Relaxed point defects in Cu3AgI4 (Pnma)

Each is one defect in a periodic cell, named by the atoms that it adds and removes. Nearby atoms may have rearranged, and its site needn't be the most stable one. Unless it was free, the lattice is the bulk crystal's, which may come from another functional.

One interstitial H atom (Ag8Cu24HI32, charge +1), relaxed in r2SCAN:
65
Lattice="0 8.7386 -7.1296 0 8.7386 7.1296 14.8684 0 0" pbc="T T T"
Cu 9.924 8.805 -6.255
I 1.494 6.565 -5.358
I 8.908 6.581 -5.361
I 4.993 8.887 -5.41
I 12.389 8.863 -5.313
I 1.193 10.868 -5.102
Cu 2.595 8.744 -4.445
Cu 6.352 10.924 -4.441
Ag 6.229 6.57 -4.322
Ag 8.737 10.977 -2.868
Cu 8.638 6.558 -2.792
Cu 12.411 4.439 -2.738
Cu 12.41 8.742 -2.692
Cu 12.386 13.155 -2.629
I 13.679 6.581 -1.908
I 13.45 2.218 -1.793
I 2.545 4.487 -1.821
I 9.965 4.502 -1.805
I 9.956 8.636 -1.793
I 2.572 8.66 -1.838
I 6.044 10.932 -1.844
I 13.453 10.943 -1.763
I 2.553 13.254 -1.759
I 9.961 13.248 -1.745
I 6.311 6.575 -1.502
I 6.283 15.31 -1.475
Cu 1.288 6.568 -0.98
Cu 4.982 4.43 -0.943
Cu 5.009 8.741 -0.889
Cu 5.031 13.107 -0.876
Ag 1.271 2.17 -0.801
Cu 1.173 15.362 -0.815
Ag 1.261 10.92 -0.744
Ag 11.942 6.574 0.346
Ag 13.665 15.317 0.74
Cu 13.638 2.178 0.767
Cu 10.097 4.5 0.788
Cu 10.109 8.673 0.819
Cu 13.715 10.998 0.827
Cu 9.936 13.106 0.873
I 8.692 2.282 1.456
I 8.696 10.878 1.455
I 1.201 6.747 1.629
I 5.003 4.291 1.71
I 4.938 8.872 1.724
I 5.008 12.985 1.737
I 8.877 6.581 1.824
I 12.39 13.033 1.803
I 12.451 4.225 1.88
I 12.476 8.924 1.862
I 1.215 10.981 2.072
H 2.092 5.318 2.213
Cu 2.493 8.789 2.638
Cu 6.35 10.922 2.691
Cu 2.601 13.114 2.685
Cu 2.786 3.949 2.895
Ag 6.185 6.619 2.869
Ag 8.707 10.911 4.268
Cu 8.634 6.569 4.435
Cu 12.379 8.739 4.458
I 13.724 6.578 5.057
I 2.532 8.618 5.269
I 6.016 10.936 5.297
I 9.962 8.636 5.382
Cu 4.946 8.744 6.244

One interstitial H atom (Ag8Cu24HI32, charge -1), loosely relaxed in r2SCAN:
65
Lattice="0 8.7386 -7.1296 0 8.7386 7.1296 14.8684 0 0" pbc="T T T"
Cu 9.911 8.825 -6.319
I 4.969 8.748 -5.458
I 12.335 8.804 -5.4
I 1.45 6.639 -5.334
I 0.933 10.935 -5.204
Ag 6.231 6.526 -4.298
Cu 2.909 12.217 -4.059
Cu 2.907 9.68 -4.023
Cu 5.029 10.937 -3.999
H 3.546 10.951 -3.202
Ag 8.901 10.944 -2.924
Cu 12.378 4.411 -2.775
Cu 8.614 6.56 -2.789
Cu 12.407 8.729 -2.79
Cu 12.4 13.139 -2.777
I 13.7 6.56 -2.123
I 5.996 2.211 -1.79
I 2.493 4.494 -1.837
I 9.946 4.507 -1.817
I 9.986 8.602 -1.796
I 13.438 10.934 -1.825
I 9.984 13.282 -1.798
I 2.516 8.564 -1.675
I 6.242 10.942 -1.725
I 2.496 13.308 -1.689
I 6.277 6.618 -1.504
I 6.266 15.267 -1.499
Cu 4.934 4.448 -0.95
Ag 1.215 2.193 -0.831
Cu 1.174 6.519 -0.766
Cu 4.989 8.822 -0.829
Cu 4.96 13.055 -0.848
Cu 1.173 15.349 -0.763
Ag 1.263 10.934 -0.716
Cu 13.454 2.193 0.709
Ag 13.708 6.59 0.711
Ag 13.706 15.256 0.706
Cu 9.915 4.304 0.812
Cu 9.929 8.776 0.819
Cu 13.695 10.927 0.771
Cu 9.933 13.112 0.814
I 8.59 2.197 1.478
I 8.629 10.943 1.485
I 12.337 4.315 1.741
I 4.982 4.387 1.654
I 8.899 6.564 1.745
I 12.359 8.866 1.74
I 12.358 12.991 1.745
I 8.894 15.312 1.748
I 1.454 6.495 1.8
I 4.891 8.889 1.801
I 4.896 12.99 1.788
I 1.128 10.935 2.099
Cu 2.398 8.725 2.682
Cu 2.401 13.151 2.656
Ag 6.227 6.615 2.826
Cu 6.249 10.937 2.752
Cu 8.608 6.56 4.34
Ag 8.663 10.943 4.285
Cu 12.374 8.717 4.353
I 13.702 6.574 5.002
I 2.504 8.636 5.311
I 9.939 8.628 5.306
I 13.376 10.935 5.278
Cu 4.948 8.719 6.205

One interstitial H atom (Ag8Cu24HI32, atomic moments summing to 0.8 μB), relaxed in r2SCAN:
65
Lattice="0 8.7386 -7.1296 0 8.7386 7.1296 14.8684 0 0" pbc="T T T"
Cu 9.908 8.82 -6.316
I 4.991 8.741 -5.486
I 8.884 6.583 -5.366
I 12.32 8.8 -5.36
I 1.478 6.648 -5.345
I 0.941 10.933 -5.203
Ag 6.246 6.501 -4.275
Cu 2.875 9.535 -4.134
Cu 5.061 10.927 -4.088
Cu 2.874 12.324 -4.135
H 3.518 10.928 -3.473
Ag 8.885 10.94 -2.905
Cu 8.619 6.551 -2.784
Cu 12.375 4.433 -2.747
Cu 12.374 8.723 -2.745
Cu 12.372 13.171 -2.735
I 13.72 6.571 -2.104
I 6.02 2.214 -1.775
I 2.5 4.514 -1.839
I 9.941 4.497 -1.798
I 9.958 8.598 -1.775
I 13.424 10.942 -1.82
I 6.143 10.958 -1.772
I 9.961 13.273 -1.759
I 2.544 8.621 -1.705
I 2.55 13.251 -1.703
I 6.28 6.603 -1.479
I 6.28 15.289 -1.484
Cu 4.937 4.44 -0.961
Ag 1.249 2.193 -0.863
Cu 1.183 6.541 -0.768
Cu 5.02 8.813 -0.823
Cu 5.021 13.106 -0.771
Cu 1.186 15.331 -0.777
Ag 1.216 10.935 -0.704
Ag 13.713 6.596 0.727
Ag 13.709 15.267 0.718
Cu 13.363 2.19 0.752
Cu 9.911 4.292 0.82
Cu 9.918 8.765 0.841
Cu 13.689 10.929 0.774
Cu 9.92 13.11 0.862
I 8.58 2.189 1.479
I 8.596 10.933 1.463
I 4.995 4.39 1.658
I 12.324 4.323 1.778
I 1.487 6.483 1.793
I 8.885 6.549 1.759
I 4.906 8.895 1.791
I 12.356 8.87 1.752
I 4.909 12.979 1.818
I 12.359 12.996 1.768
I 1.141 10.931 2.101
Cu 2.414 8.727 2.671
Cu 2.408 13.147 2.658
Ag 6.24 6.647 2.849
Cu 6.252 10.925 2.779
Cu 8.618 6.561 4.344
Ag 8.682 10.938 4.271
Cu 12.372 8.722 4.361
I 13.72 6.58 5.022
I 2.509 8.622 5.292
I 9.941 8.629 5.324
I 13.392 10.941 5.315
Cu 4.951 8.731 6.137
